Relaxed structures: R-3 ZnPdF6(0001) on R-3m Ba3As2O8(0001)

4 cells of ZnPdF6(0001) on 3 of Ba3As2O8(0001), with [1-210] along [10-10]; the film is strained by +2.4% and +2.4% in the plane and −1.8% along its normal. The learned potential PET-MAD placed the film on the substrate, for up to three pairs of terminations. DFT then relaxed up to 6 Å on each side of the interface, with the rest of the substrate held and the rest of the film rigid, and the same atoms of each slab alone.

The interface (18 As, 27 Ba, 96 F, 72 O, 16 Pd and 16 Zn atoms), relaxed in r2SCAN+rVV10:
245
Lattice="0 9.9625 0 -8.6278 -4.9813 0 0 0 50.4" pbc="T T F"
Ba -5.747 -0.002 6.545
Ba -8.623 4.979 6.545
Ba -2.872 4.979 6.545
O -7.117 -2.513 6.983
O -2.89 0.076 6.973
O -7.248 2.444 6.98
O -1.496 2.444 6.98
O -4.241 2.469 6.983
O -5.766 5.057 6.973
O -0.015 5.057 6.973
O -4.372 7.425 6.98
O -1.365 7.45 6.983
As -2.875 1.66 7.573
As -5.751 6.641 7.573
As 0.001 6.641 7.573
O -5.752 -0.003 9.001
O -2.876 4.978 9.001
O 0 9.959 9.001
Ba -8.626 -1.656 9.059
Ba -2.874 -1.656 9.059
Ba -5.75 3.325 9.059
O -2.876 1.651 9.269
O -5.752 6.632 9.269
O 0 6.632 9.269
As -5.752 0 10.694
As 0 0 10.694
As -2.876 4.981 10.694
O -7.14 -0.802 11.25
O -4.364 -0.801 11.25
O -1.388 -0.801 11.25
O -5.752 1.603 11.25
O 0 1.603 11.25
O -7.24 4.18 11.25
O -4.264 4.18 11.25
O -1.488 4.18 11.25
O -2.876 6.584 11.25
Ba -5.752 -3.321 11.818
Ba -2.876 1.66 11.818
Ba 0 6.642 11.818
Ba -2.876 -1.66 13.465
Ba -5.752 3.321 13.465
Ba 0 3.321 13.465
O -7.24 -4.18 14.033
O -5.752 -1.603 14.033
O -7.14 0.801 14.033
O -4.364 0.802 14.033
O -1.388 0.801 14.033
O -2.876 3.378 14.033
O -4.264 5.783 14.033
O -1.488 5.783 14.033
O 0 8.36 14.033
As -5.752 0 14.613
As 0 0 14.613
As -2.876 4.981 14.613
O -2.876 -1.66 16.044
O -5.752 3.321 16.044
O 0 3.321 16.044
Ba -5.752 -3.321 16.175
Ba -2.876 1.66 16.175
Ba 0 6.642 16.175
O -5.752 0 16.307
O 0 0 16.307
O -2.876 4.981 16.307
As -2.876 -1.66 17.738
As -5.752 3.321 17.738
As 0 3.321 17.738
O -7.24 -2.462 18.318
O -4.264 -2.462 18.318
O -2.876 -0.057 18.318
O -7.14 2.519 18.318
O -4.364 2.519 18.318
O -1.388 2.519 18.318
O -5.752 4.924 18.318
O 0 4.924 18.318
O -1.488 7.501 18.318
Ba -5.752 0 18.886
Ba 0 0 18.886
Ba -2.876 4.981 18.886
Ba -5.752 -3.321 20.533
Ba -2.876 1.66 20.533
Ba 0 6.642 20.533
O -7.288 -0.853 21.099
O -4.238 -0.886 21.093
O -5.769 1.754 21.104
O -7.136 4.138 21.085
O -4.362 4.134 21.09
O -1.394 4.092 21.052
O -2.85 6.69 21.103
O -1.475 9.078 21.106
O -0.018 1.703 21.194
As -0.025 3.318 21.709
As -5.75 3.354 21.673
As -2.86 8.285 21.691
O -5.916 -2.913 23.038
O -3.172 1.433 23.085
Ba -5.758 -0.001 23.161
O -8.389 1.789 23.229
Ba -2.774 4.942 23.234
Ba -8.627 4.85 23.307
O -0.146 3.442 23.385
O -5.754 3.45 23.355
O -2.811 8.245 23.373
As -5.816 -3.146 24.698
As -2.994 1.51 24.759
As -8.531 1.547 24.881
O -4.404 5.973 25.094
O -2.863 3.124 25.24
O -7.147 -3.99 25.28
O -1.667 0.632 25.291
O -1.367 5.882 25.346
O -5.659 -1.613 25.425
O -4.446 0.912 25.447
O -7.274 0.587 25.472
O -8.374 3.106 25.641
Ba -5.402 3.701 25.925
Ba -2.961 8.052 26.029
Ba -0.264 3.072 26.119
Zn -5.777 0.055 26.634
Zn -8.5 3.165 27.532
F -7.021 -0.994 27.993
F -4.505 -0.839 28.038
F -5.79 1.741 27.958
F -5.591 6.69 27.997
F -2.771 1.379 28.123
F -0.113 1.367 28.129
F -2.736 6.393 28.131
F -1.463 9.017 28.146
F -6.976 4.078 28.228
F -1.436 4.053 28.219
F -0.06 6.346 28.156
F -4.325 3.96 28.317
Pd -5.726 -1.816 29.184
Pd -1.461 0.665 29.264
Pd -5.678 3.134 29.34
Pd -1.456 5.605 29.29
F -7.022 -2.736 30.263
F -5.84 -0.255 30.34
F -7.113 2.289 30.327
F -1.475 7.227 30.35
F -4.356 7.404 30.301
F -2.81 -0.158 30.376
F -1.475 2.226 30.351
F -4.351 2.285 30.397
F -2.793 4.824 30.405
F -0.079 4.841 30.407
F -0.037 9.852 30.363
F -5.7 4.631 30.517
Zn -7.198 0.633 31.487
Zn -2.865 3.133 31.499
Zn -7.191 5.629 31.481
Zn -2.877 8.122 31.479
F -8.569 -3.426 32.618
F -7.291 -1.012 32.619
F -4.256 -0.936 32.618
F -5.706 1.376 32.622
F -2.977 1.478 32.619
F -8.569 1.555 32.618
F -1.392 3.867 32.622
F -7.291 3.969 32.619
F -4.256 4.046 32.618
F -5.706 6.358 32.622
F -2.977 6.459 32.619
F -1.392 8.848 32.622
Pd -8.625 -1.852 33.722
Pd -4.311 0.639 33.722
Pd -8.625 3.129 33.722
Pd -4.311 5.62 33.722
F -7.229 -2.592 34.818
F -5.647 -0.202 34.821
F -2.915 -0.101 34.818
F -4.371 2.214 34.824
F -1.333 2.289 34.821
F -7.229 2.389 34.818
F -0.057 4.704 34.824
F -5.647 4.779 34.821
F -2.915 4.88 34.818
F -4.371 7.195 34.824
F -1.333 7.27 34.821
F -0.057 9.686 34.824
Zn -5.75 -1.852 35.954
Zn -1.437 0.638 35.954
Zn -5.75 3.129 35.954
Zn -1.437 5.62 35.954
F -8.582 -3.605 37.088
F -4.268 -1.114 37.088
F -7.131 -0.935 37.083
F -8.582 1.376 37.088
F -5.853 1.478 37.085
F -2.818 1.555 37.083
F -4.268 3.867 37.088
F -7.131 4.046 37.083
F -1.539 3.969 37.085
F -5.853 6.459 37.085
F -2.818 6.536 37.083
F -1.539 8.95 37.085
Pd -7.187 0.639 38.187
Pd -2.873 3.129 38.187
Pd -7.187 5.62 38.187
Pd -2.873 8.111 38.187
F -7.247 -2.768 39.29
F -2.933 -0.277 39.29
F -8.523 -0.202 39.286
F -5.791 -0.101 39.283
F -7.247 2.214 39.29
F -4.209 2.289 39.286
F -1.477 2.389 39.283
F -2.933 4.704 39.29
F -8.523 4.779 39.286
F -5.791 4.88 39.283
F -4.209 7.27 39.286
F -1.477 7.371 39.283
Zn -4.289 0.656 40.402
Zn -8.603 3.147 40.402
Zn -0.018 3.114 40.375
Zn -4.332 5.605 40.375
F -2.847 1.382 41.523
F -0.055 1.5 41.512
F -7.161 3.873 41.523
F -4.369 3.99 41.512
F -1.425 4.011 41.49
F -5.739 6.502 41.49
F -7.179 -1.049 41.643
F -2.866 6.423 41.643
F -4.332 -1.077 41.661
F -5.732 1.467 41.661
F -0.018 6.395 41.661
F -1.418 8.939 41.661
Pd -5.817 -1.984 42.709
Pd -1.377 0.749 42.689
Pd -5.691 3.24 42.689
Pd -1.503 5.488 42.709
Zn -7.158 0.691 42.94
Zn -2.844 8.163 42.94
F -7.121 -2.762 43.746
F -1.426 2.29 43.685
F -2.807 4.71 43.746
F -5.74 4.781 43.685
F -2.698 -0.08 43.823
F -0.053 0.015 43.761
F -7.012 2.41 43.823
F -4.367 2.505 43.761
F -0.098 4.781 43.78
F -4.412 7.272 43.78
F -5.857 -0.445 43.865
F -1.543 7.027 43.865

The strained slab of R-3 ZnPdF6(0001) alone (96 F, 16 Pd and 16 Zn atoms), relaxed in r2SCAN+rVV10:
128
Lattice="0 9.9625 0 -8.6278 -4.9813 0 0 0 30.24" pbc="T T F"
F -5.626 1.72 7.218
F -1.312 9.192 7.217
F -7.134 -1.261 7.323
F -4.488 -1.173 7.258
F -2.762 1.475 7.323
F -7.076 3.965 7.323
F -2.821 6.211 7.323
F -0.174 6.299 7.258
F -0.043 1.543 7.374
F -1.474 3.923 7.424
F -4.356 4.033 7.374
F -5.787 6.413 7.424
Zn -4.335 0.553 8.101
Zn -0.021 8.025 8.101
Pd -5.812 -1.991 8.401
Pd -1.362 0.753 8.384
Pd -5.676 3.244 8.385
Pd -1.499 5.482 8.401
F -5.755 -0.204 9.409
F -2.849 -0.153 9.412
F -7.163 2.338 9.412
F -4.322 2.308 9.444
F -1.441 7.268 9.409
F -0.008 9.78 9.444
F -7.14 -2.72 9.585
F -1.435 2.224 9.602
F -5.748 4.715 9.602
F -2.826 4.752 9.585
F -0.033 4.837 9.569
F -4.347 7.327 9.569
Zn -7.209 0.597 10.632
Zn -2.895 8.069 10.632
Zn -2.85 3.128 10.675
Zn -7.164 5.618 10.675
F -8.565 -3.447 11.783
F -7.287 -1.033 11.785
F -4.252 -0.956 11.783
F -5.702 1.356 11.788
F -8.565 1.535 11.783
F -2.973 1.458 11.785
F -1.388 3.847 11.788
F -7.287 3.948 11.785
F -4.252 4.025 11.783
F -5.702 6.337 11.788
F -2.973 6.439 11.785
F -1.388 8.828 11.788
Pd -8.621 -1.873 12.887
Pd -4.307 0.618 12.887
Pd -8.621 3.109 12.887
Pd -4.307 5.599 12.887
F -7.225 -2.612 13.983
F -5.643 -0.223 13.986
F -2.911 -0.122 13.983
F -4.367 2.193 13.99
F -1.329 2.268 13.986
F -7.225 2.369 13.983
F -0.053 4.684 13.99
F -5.643 4.759 13.986
F -2.911 4.859 13.983
F -4.367 7.175 13.99
F -1.329 7.249 13.986
F -0.053 9.665 13.99
Zn -5.746 -1.873 15.12
Zn -1.433 0.618 15.12
Zn -5.746 3.109 15.12
Zn -1.433 5.599 15.12
F -7.127 -0.956 16.249
F -2.813 1.535 16.249
F -7.127 4.025 16.249
F -2.813 6.516 16.249
F -8.577 -3.625 16.253
F -4.263 -1.135 16.253
F -8.577 1.356 16.253
F -5.848 1.458 16.25
F -4.263 3.847 16.253
F -1.535 3.948 16.25
F -5.848 6.439 16.25
F -1.535 8.93 16.25
Pd -7.183 0.618 17.353
Pd -2.869 3.109 17.353
Pd -7.183 5.599 17.353
Pd -2.869 8.09 17.353
F -5.787 -0.122 18.449
F -1.473 2.369 18.449
F -5.787 4.859 18.449
F -1.473 7.35 18.449
F -7.243 -2.788 18.455
F -2.929 -0.297 18.455
F -8.519 -0.223 18.452
F -7.243 2.193 18.455
F -4.205 2.268 18.452
F -2.929 4.684 18.455
F -8.519 4.759 18.452
F -4.205 7.249 18.452
Zn -0.014 3.093 19.54
Zn -4.327 5.584 19.54
Zn -4.285 0.636 19.567
Zn -8.599 3.126 19.567
F -2.843 1.361 20.689
F -0.051 1.479 20.677
F -7.157 3.852 20.689
F -4.365 3.97 20.677
F -1.42 3.991 20.656
F -5.734 6.482 20.656
F -7.175 -1.07 20.808
F -4.328 -1.098 20.826
F -5.728 1.446 20.827
F -2.861 6.402 20.808
F -0.014 6.374 20.826
F -1.414 8.918 20.827
Pd -5.813 -2.004 21.875
Pd -1.373 0.728 21.855
Pd -5.687 3.219 21.855
Pd -1.499 5.468 21.875
Zn -7.154 0.671 22.106
Zn -2.84 8.143 22.106
F -7.117 -2.783 22.911
F -0.048 -0.006 22.926
F -1.422 2.27 22.851
F -4.362 2.485 22.926
F -2.803 4.689 22.911
F -5.736 4.76 22.851
F -0.094 4.761 22.945
F -4.408 7.251 22.945
F -5.853 -0.466 23.03
F -2.694 -0.101 22.989
F -7.008 2.39 22.989
F -1.539 7.006 23.03
